Relaxed structures from a DFT study of Ta(CH3NCH2)(N(CH3)2)4 adsorbed on N-terminated ε-TaN(10-11)

They can include metastable forms and reference structures, such as a clean host or a free molecule. Learned potentials proposed many of the starting structures, and made any amorphous part.

A slab (C10H29N89Ta85), relaxed in rev-vdW-DF2 with the first 98 atoms held:
213
Lattice="14.9646 0 0 -5.2147 13.088 0 0 0 27.5" pbc="T T F"
N 11.251 1.442 6
N 1.955 3.312 6
N 7.623 5.182 6
N -1.673 7.051 6
N 3.996 8.921 6
N 9.664 10.791 6
N 0.368 12.661 6
Ta 7.607 0.112 6.553
Ta 13.276 1.981 6.553
Ta 3.98 3.851 6.553
Ta 9.648 5.721 6.553
Ta 0.352 7.59 6.553
Ta 6.02 9.46 6.553
Ta -3.276 11.33 6.553
N 3.023 0.073 6.961
Ta 1.599 1.541 6.961
N 8.692 1.943 6.961
Ta 7.267 3.411 6.961
N -0.604 3.812 6.961
Ta -2.029 5.281 6.961
N 5.064 5.682 6.961
Ta 3.64 7.15 6.961
N 10.732 7.552 6.961
Ta 9.308 9.02 6.961
N 1.436 9.422 6.961
Ta 0.012 10.89 6.961
N 7.105 11.291 6.961
Ta 5.68 12.76 6.961
Ta 4.886 1.101 7.369
Ta 10.555 2.971 7.369
Ta 1.259 4.841 7.369
Ta 6.927 6.711 7.369
Ta -2.369 8.58 7.369
Ta 3.3 10.45 7.369
Ta 8.968 12.32 7.369
N -0.182 1.239 7.922
N 5.487 3.109 7.922
N 11.155 4.979 7.922
N 1.859 6.848 7.922
N 7.527 8.718 7.922
N -1.769 10.588 7.922
N 3.9 12.457 7.922
N 6.716 0.673 8.447
N 12.385 2.542 8.447
N 3.089 4.412 8.447
N 8.757 6.282 8.447
N -0.539 8.151 8.447
N 5.129 10.021 8.447
N -4.167 11.891 8.447
Ta 8.741 1.212 9
Ta -0.555 3.081 9
Ta 5.113 4.951 9
Ta 10.782 6.821 9
Ta 1.486 8.69 9
Ta 7.154 10.56 9
Ta -2.142 12.43 9
Ta 12.029 0.772 9.408
N 4.157 1.173 9.408
Ta 2.733 2.641 9.408
N 9.826 3.043 9.408
Ta 8.401 4.511 9.408
N 0.529 4.912 9.408
Ta -0.895 6.381 9.408
N 6.198 6.782 9.408
Ta 4.773 8.251 9.408
N -3.098 8.652 9.408
Ta 10.442 10.12 9.408
N 2.57 10.521 9.408
Ta 1.146 11.99 9.408
N 8.239 12.391 9.408
Ta 0.352 0.332 9.816
Ta 6.02 2.201 9.816
Ta 11.689 4.071 9.816
Ta 2.393 5.941 9.816
Ta 8.061 7.811 9.816
Ta -1.235 9.68 9.816
Ta 4.433 11.55 9.816
N 10.248 0.469 10.369
N 0.952 2.339 10.369
N 6.62 4.209 10.369
N 12.289 6.078 10.369
N 2.993 7.948 10.369
N 8.661 9.818 10.369
N -0.635 11.688 10.369
N 7.85 1.772 10.894
N -1.446 3.642 10.894
N 4.223 5.512 10.894
N 9.891 7.382 10.894
N 0.595 9.251 10.894
N 6.263 11.121 10.894
N -3.033 12.991 10.894
Ta 4.206 0.442 11.447
Ta 9.875 2.312 11.447
Ta 0.579 4.181 11.447
Ta 6.247 6.051 11.447
Ta -3.049 7.921 11.447
Ta 2.619 9.79 11.447
Ta 8.288 11.66 11.447
Ta 3.888 3.734 11.844
Ta 9.55 5.602 11.846
N 1.666 6.003 11.841
Ta 2.293 13.085 11.849
N 14.572 0.402 11.867
Ta 13.164 1.877 11.872
N 5.296 2.261 11.858
N 10.969 4.138 11.86
Ta 0.25 7.474 11.853
N 7.341 7.869 11.854
Ta 5.929 9.342 11.851
N -1.957 9.744 11.859
Ta -3.371 11.216 11.852
N 3.712 11.618 11.858
Ta 1.476 1.428 12.277
Ta 7.153 3.298 12.262
Ta 12.821 5.17 12.277
Ta 3.532 7.044 12.261
Ta 9.2 8.907 12.262
Ta -0.101 10.779 12.265
Ta 5.572 12.663 12.272
N 11.363 1.583 12.799
N 2.105 3.443 12.783
N 7.764 5.313 12.79
N -1.539 7.19 12.793
N 4.137 9.056 12.793
N 9.81 10.929 12.799
N 0.508 12.792 12.794
N 3.3 0.966 13.338
N 8.964 2.832 13.319
N 5.347 6.574 13.332
N 11.015 8.436 13.32
N 1.721 10.314 13.332
N -0.31 4.679 13.383
N 7.393 12.163 13.398
Ta 5.37 1.599 13.933
Ta 11.015 3.467 13.929
Ta 1.78 5.347 13.893
Ta 7.425 7.206 13.935
Ta -1.865 9.077 13.932
Ta 3.789 10.959 13.931
Ta 9.462 12.795 13.933
Ta 6.971 10.328 14.248
Ta 8.549 1.042 14.252
N 0.767 1.55 14.337
N 6.433 3.415 14.324
Ta 4.948 4.778 14.264
N 12.087 5.292 14.309
Ta 10.602 6.649 14.269
N 2.814 7.17 14.318
Ta 1.318 8.518 14.261
N 8.493 9.009 14.323
N -0.819 10.897 14.323
Ta -2.308 12.257 14.275
N 4.828 12.768 14.293
Ta -0.688 2.944 14.389
Ta 11.937 0.672 14.646
Ta 2.646 2.623 14.599
Ta 8.322 4.474 14.588
Ta -0.943 6.354 14.604
Ta 4.702 8.217 14.588
Ta 10.399 10.066 14.59
Ta 1.071 11.958 14.594
N 3.19 4.462 15.142
N 6.795 0.697 15.156
N 8.85 6.298 15.16
N -0.421 8.182 15.161
N 5.219 10.045 15.153
N -4.049 11.896 15.166
N 12.386 2.608 15.31
C 13.599 0.17 16.17
H 0.244 5.431 16.189
H 14.246 0.997 16.512
H 8.862 12.313 16.459
H 9.864 0.536 16.61
N -0.444 3.444 16.618
H -1.594 5.227 16.606
N 12.224 0.244 16.69
H 1.671 3.709 16.847
C -0.56 4.885 16.811
H 10.418 4.732 16.872
H 8.549 1.693 16.963
H 1.096 2.006 16.961
C 0.848 3.054 17.204
H 11.476 6.117 17.247
H 7.05 11.269 17.175
C 9.418 1.151 17.397
Ta 12.296 2.445 17.407
H 5.551 12.096 17.611
C 6.639 12.217 17.567
C 11.002 5.205 17.674
H -0.333 5.207 17.841
N 10.363 2.099 17.969
H 9.004 0.473 18.171
N 12.001 4.285 18.198
H 0.092 0.782 18.279
H 0.835 3.146 18.306
H 8.753 3.362 18.537
H 10.305 5.556 18.461
H 7.025 12.376 18.587
N 13.284 1.714 19.017
C 9.613 2.828 18.989
C 14.491 0.919 19.203
H -1.977 5.873 19.191
C 12.619 4.848 19.388
H 10.23 3.557 19.518
H 9.021 13 19.588
H 9.193 2.122 19.73
H -1.503 4.232 19.727
H 0.192 1.389 19.952
H 11.887 4.936 20.219
C 12.56 1.719 20.292
H 11.688 2.377 20.27
H 12.215 0.7 20.556
H 13.227 2.064 21.105

A slab (C10H29N89Ta85), relaxed in rev-vdW-DF2 with the first 98 atoms held:
213
Lattice="14.9646 0 0 -5.2147 13.088 0 0 0 27.5" pbc="T T F"
N 11.251 1.442 6
N 1.955 3.312 6
N 7.623 5.182 6
N -1.673 7.051 6
N 3.996 8.921 6
N 9.664 10.791 6
N 0.368 12.661 6
Ta 7.607 0.112 6.553
Ta 13.276 1.981 6.553
Ta 3.98 3.851 6.553
Ta 9.648 5.721 6.553
Ta 0.352 7.59 6.553
Ta 6.02 9.46 6.553
Ta -3.276 11.33 6.553
N 3.023 0.073 6.961
Ta 1.599 1.541 6.961
N 8.692 1.943 6.961
Ta 7.267 3.411 6.961
N -0.604 3.812 6.961
Ta -2.029 5.281 6.961
N 5.064 5.682 6.961
Ta 3.64 7.15 6.961
N 10.732 7.552 6.961
Ta 9.308 9.02 6.961
N 1.436 9.422 6.961
Ta 0.012 10.89 6.961
N 7.105 11.291 6.961
Ta 5.68 12.76 6.961
Ta 4.886 1.101 7.369
Ta 10.555 2.971 7.369
Ta 1.259 4.841 7.369
Ta 6.927 6.711 7.369
Ta -2.369 8.58 7.369
Ta 3.3 10.45 7.369
Ta 8.968 12.32 7.369
N -0.182 1.239 7.922
N 5.487 3.109 7.922
N 11.155 4.979 7.922
N 1.859 6.848 7.922
N 7.527 8.718 7.922
N -1.769 10.588 7.922
N 3.9 12.457 7.922
N 6.716 0.673 8.447
N 12.385 2.542 8.447
N 3.089 4.412 8.447
N 8.757 6.282 8.447
N -0.539 8.151 8.447
N 5.129 10.021 8.447
N -4.167 11.891 8.447
Ta 8.741 1.212 9
Ta -0.555 3.081 9
Ta 5.113 4.951 9
Ta 10.782 6.821 9
Ta 1.486 8.69 9
Ta 7.154 10.56 9
Ta -2.142 12.43 9
Ta 12.029 0.772 9.408
N 4.157 1.173 9.408
Ta 2.733 2.641 9.408
N 9.826 3.043 9.408
Ta 8.401 4.511 9.408
N 0.529 4.912 9.408
Ta -0.895 6.381 9.408
N 6.198 6.782 9.408
Ta 4.773 8.251 9.408
N -3.098 8.652 9.408
Ta 10.442 10.12 9.408
N 2.57 10.521 9.408
Ta 1.146 11.99 9.408
N 8.239 12.391 9.408
Ta 0.352 0.332 9.816
Ta 6.02 2.201 9.816
Ta 11.689 4.071 9.816
Ta 2.393 5.941 9.816
Ta 8.061 7.811 9.816
Ta -1.235 9.68 9.816
Ta 4.433 11.55 9.816
N 10.248 0.469 10.369
N 0.952 2.339 10.369
N 6.62 4.209 10.369
N 12.289 6.078 10.369
N 2.993 7.948 10.369
N 8.661 9.818 10.369
N -0.635 11.688 10.369
N 7.85 1.772 10.894
N -1.446 3.642 10.894
N 4.223 5.512 10.894
N 9.891 7.382 10.894
N 0.595 9.251 10.894
N 6.263 11.121 10.894
N -3.033 12.991 10.894
Ta 4.206 0.442 11.447
Ta 9.875 2.312 11.447
Ta 0.579 4.181 11.447
Ta 6.247 6.051 11.447
Ta -3.049 7.921 11.447
Ta 2.619 9.79 11.447
Ta 8.288 11.66 11.447
Ta 3.887 3.736 11.844
Ta 9.547 5.606 11.845
Ta 5.925 9.344 11.846
Ta -3.373 11.21 11.844
N 3.707 11.61 11.847
N 14.594 0.392 11.854
Ta 13.183 1.868 11.857
N 5.301 2.262 11.855
N 10.97 4.141 11.861
N 1.649 6.012 11.861
Ta 0.239 7.486 11.879
N 7.336 7.872 11.857
N -1.954 9.743 11.852
Ta 2.293 13.081 11.852
Ta 1.489 1.428 12.261
Ta 7.157 3.297 12.26
Ta 12.828 5.182 12.286
Ta 3.514 7.04 12.277
Ta 9.191 8.909 12.261
Ta -0.099 10.783 12.27
Ta 5.57 12.65 12.264
N 11.388 1.575 12.797
N 2.104 3.449 12.79
N 7.759 5.312 12.793
N -1.546 7.183 12.832
N 4.141 9.052 12.787
N 9.804 10.924 12.784
N 0.507 12.797 12.792
N 3.307 0.956 13.308
N 8.973 2.83 13.328
N 5.342 6.583 13.332
N 11.004 8.446 13.325
N 7.388 12.182 13.335
N 1.723 10.287 13.369
N -0.321 4.7 13.454
Ta 5.396 1.592 13.925
Ta 11.027 3.474 13.931
Ta 1.767 5.311 13.91
Ta 7.406 7.215 13.931
Ta -1.885 9.071 13.913
Ta 3.804 10.953 13.908
Ta 9.466 12.824 13.935
Ta 10.557 6.651 14.229
Ta 8.572 1.034 14.266
N 0.788 1.539 14.327
Ta -0.751 2.841 14.259
N 6.445 3.404 14.316
Ta 4.973 4.776 14.254
N 12.038 5.282 14.3
N 2.801 7.154 14.35
N 8.472 9.029 14.324
Ta 6.979 10.386 14.267
N -0.829 10.908 14.296
Ta -2.325 12.259 14.255
N 4.853 12.774 14.321
Ta 1.35 8.554 14.39
Ta 11.958 0.737 14.588
Ta 2.715 2.573 14.576
Ta 8.319 4.474 14.591
Ta 4.682 8.229 14.601
Ta 10.36 10.096 14.58
Ta 1.098 11.957 14.607
Ta -1.109 6.279 14.741
N 3.255 4.401 15.14
N 5.224 10.065 15.149
N 6.83 0.7 15.159
N 12.453 2.567 15.162
N 8.82 6.303 15.157
N -4.068 11.915 15.154
N -0.542 8.242 15.299
H 1.296 4.628 15.815
C 0.565 5.463 16.015
H -0.344 4.745 16.137
H 2.127 11.096 16.34
H -1.625 10.462 16.453
H 11.696 8.002 16.604
H 0.29 10.781 16.629
H 10.976 6.346 16.702
N 1.557 9.07 16.687
H 3.648 9.43 16.93
C 1.322 10.499 16.907
N -1.873 6.436 16.976
H 3.143 7.692 16.965
C 11.753 7.029 17.112
H 12.355 4.44 17.23
N 0.944 6.135 17.204
H 2.848 5.247 17.299
C 2.869 8.718 17.263
H -3.162 10.246 17.311
Ta -0.193 7.829 17.375
C -2.06 10.355 17.451
C -1.951 5.165 17.741
H -0.965 4.708 17.882
C 1.999 5.48 17.964
H 1.457 10.81 17.958
H -1.922 11.307 18.007
H 11.487 7.171 18.176
N -1.499 9.23 18.166
H 1.658 4.521 18.405
H 2.848 8.742 18.367
H 12.596 5.363 18.745
H 2.345 6.134 18.771
H -3.253 9.152 19.34
N 0.369 7.705 19.359
C -2.153 9.17 19.467
H 0.64 9.789 19.615
H 0.05 5.629 19.651
H -1.858 8.275 20.025
H -1.925 10.066 20.078
C 0.323 6.528 20.213
C 0.762 8.849 20.168
H 1.822 8.764 20.482
H 1.286 6.339 20.729
H -0.436 6.67 21.011
H 0.163 8.921 21.097

A slab (C10H29N89Ta85), relaxed in rev-vdW-DF2 with the first 98 atoms held:
213
Lattice="14.9646 0 0 -5.2147 13.088 0 0 0 27.5" pbc="T T F"
N 11.251 1.442 6
N 1.955 3.312 6
N 7.623 5.182 6
N -1.673 7.051 6
N 3.996 8.921 6
N 9.664 10.791 6
N 0.368 12.661 6
Ta 7.607 0.112 6.553
Ta 13.276 1.981 6.553
Ta 3.98 3.851 6.553
Ta 9.648 5.721 6.553
Ta 0.352 7.59 6.553
Ta 6.02 9.46 6.553
Ta -3.276 11.33 6.553
N 3.023 0.073 6.961
Ta 1.599 1.541 6.961
N 8.692 1.943 6.961
Ta 7.267 3.411 6.961
N -0.604 3.812 6.961
Ta -2.029 5.281 6.961
N 5.064 5.682 6.961
Ta 3.64 7.15 6.961
N 10.732 7.552 6.961
Ta 9.308 9.02 6.961
N 1.436 9.422 6.961
Ta 0.012 10.89 6.961
N 7.105 11.291 6.961
Ta 5.68 12.76 6.961
Ta 4.886 1.101 7.369
Ta 10.555 2.971 7.369
Ta 1.259 4.841 7.369
Ta 6.927 6.711 7.369
Ta -2.369 8.58 7.369
Ta 3.3 10.45 7.369
Ta 8.968 12.32 7.369
N -0.182 1.239 7.922
N 5.487 3.109 7.922
N 11.155 4.979 7.922
N 1.859 6.848 7.922
N 7.527 8.718 7.922
N -1.769 10.588 7.922
N 3.9 12.457 7.922
N 6.716 0.673 8.447
N 12.385 2.542 8.447
N 3.089 4.412 8.447
N 8.757 6.282 8.447
N -0.539 8.151 8.447
N 5.129 10.021 8.447
N -4.167 11.891 8.447
Ta 8.741 1.212 9
Ta -0.555 3.081 9
Ta 5.113 4.951 9
Ta 10.782 6.821 9
Ta 1.486 8.69 9
Ta 7.154 10.56 9
Ta -2.142 12.43 9
Ta 12.029 0.772 9.408
N 4.157 1.173 9.408
Ta 2.733 2.641 9.408
N 9.826 3.043 9.408
Ta 8.401 4.511 9.408
N 0.529 4.912 9.408
Ta -0.895 6.381 9.408
N 6.198 6.782 9.408
Ta 4.773 8.251 9.408
N -3.098 8.652 9.408
Ta 10.442 10.12 9.408
N 2.57 10.521 9.408
Ta 1.146 11.99 9.408
N 8.239 12.391 9.408
Ta 0.352 0.332 9.816
Ta 6.02 2.201 9.816
Ta 11.689 4.071 9.816
Ta 2.393 5.941 9.816
Ta 8.061 7.811 9.816
Ta -1.235 9.68 9.816
Ta 4.433 11.55 9.816
N 10.248 0.469 10.369
N 0.952 2.339 10.369
N 6.62 4.209 10.369
N 12.289 6.078 10.369
N 2.993 7.948 10.369
N 8.661 9.818 10.369
N -0.635 11.688 10.369
N 7.85 1.772 10.894
N -1.446 3.642 10.894
N 4.223 5.512 10.894
N 9.891 7.382 10.894
N 0.595 9.251 10.894
N 6.263 11.121 10.894
N -3.033 12.991 10.894
Ta 4.206 0.442 11.447
Ta 9.875 2.312 11.447
Ta 0.579 4.181 11.447
Ta 6.247 6.051 11.447
Ta -3.049 7.921 11.447
Ta 2.619 9.79 11.447
Ta 8.288 11.66 11.447
Ta 13.173 1.865 11.842
N 5.291 2.278 11.844
Ta 9.569 5.604 11.835
Ta 0.251 7.472 11.84
Ta 2.304 13.081 11.849
N 14.595 0.401 11.86
Ta 3.862 3.741 11.869
N 10.977 4.128 11.853
N 1.675 6.004 11.86
N 7.318 7.876 11.855
Ta 5.903 9.344 11.866
N -1.969 9.757 11.858
Ta -3.383 11.227 11.863
N 3.713 11.604 11.856
Ta 1.491 1.445 12.275
Ta 7.168 3.306 12.262
Ta 12.83 5.175 12.263
Ta 3.535 7.035 12.295
Ta 9.179 8.902 12.271
Ta -0.106 10.79 12.265
Ta 5.564 12.648 12.262
N 11.393 1.569 12.792
N 2.082 3.439 12.819
N 7.791 5.321 12.782
N -1.536 7.194 12.79
N 4.116 9.03 12.83
N 9.792 10.917 12.798
N 0.514 12.801 12.778
N 3.33 0.978 13.349
N 8.989 2.824 13.316
N -0.328 4.703 13.332
N 11.011 8.453 13.328
N 1.711 10.324 13.315
N 7.373 12.176 13.322
N 5.356 6.556 13.397
Ta 5.416 1.625 13.906
Ta 11.066 3.463 13.924
Ta 1.715 5.314 13.903
Ta 7.435 7.173 13.907
Ta -1.887 9.11 13.929
Ta 3.799 10.93 13.933
Ta 9.439 12.821 13.933
Ta -0.749 2.899 14.248
Ta 10.654 6.637 14.245
Ta 1.296 8.521 14.206
Ta 8.569 1.033 14.271
N 0.719 1.544 14.271
N 6.51 3.41 14.34
Ta 5.011 4.779 14.342
N 12.128 5.273 14.319
N 8.447 9.022 14.342
Ta 6.95 10.392 14.27
N -0.843 10.949 14.328
Ta -2.358 12.289 14.338
N 4.849 12.769 14.321
N 2.755 7.096 14.359
Ta 11.953 0.728 14.592
Ta 8.377 4.437 14.58
Ta -0.958 6.359 14.609
Ta 10.345 10.084 14.597
Ta 1.082 11.968 14.574
Ta 2.71 2.469 14.712
Ta 4.602 8.129 14.746
N 8.937 6.279 15.111
N -0.445 8.223 15.104
N 6.808 0.699 15.164
N 12.48 2.55 15.16
N 5.228 10.046 15.162
N -4.149 11.894 15.171
N 3.122 4.439 15.291
C 6.249 7.168 16.011
H 7.364 7.114 16.072
N 2.681 1.015 16.284
N 5.672 5.849 16.369
H 1.737 8.762 16.457
H 4.764 0.677 16.645
H 0.571 1.19 16.61
Ta 3.454 5.771 16.744
H -0.454 5.968 16.746
H 7.674 5.246 16.826
H 6.097 7.937 16.784
N 3.637 7.921 16.996
C 3.784 0.408 17.055
C 1.477 0.86 17.128
H 0.388 3.873 17.147
H 6.422 4.001 17.147
H 2.9 9.911 17.141
H -1.526 12.386 17.072
C 6.631 5.075 17.181
H 0.452 7.462 17.21
C 2.535 8.87 17.207
H 4.639 2.931 17.39
H -3.883 12.895 17.419
N 1.487 5.634 17.547
C 0.307 6.425 17.502
C 1.062 4.293 17.933
H 1.6 1.458 18.048
H 1.907 3.609 18.044
H 3.744 0.723 18.112
H 5.02 9.095 18.136
H 6.633 5.401 18.239
C 4.489 8.128 18.202
H 2.059 8.711 18.195
H 5.223 7.324 18.341
C 4.459 3.325 18.4
N 3.951 4.679 18.353
H -0.273 6.378 18.447
H 3.717 2.667 18.895
H 0.48 4.304 18.877
H 5.396 3.243 18.987
H 3.856 8.157 19.105
C 3.629 5.15 19.691
H 3.093 6.107 19.66
H 2.982 4.422 20.219
H 4.546 5.28 20.3
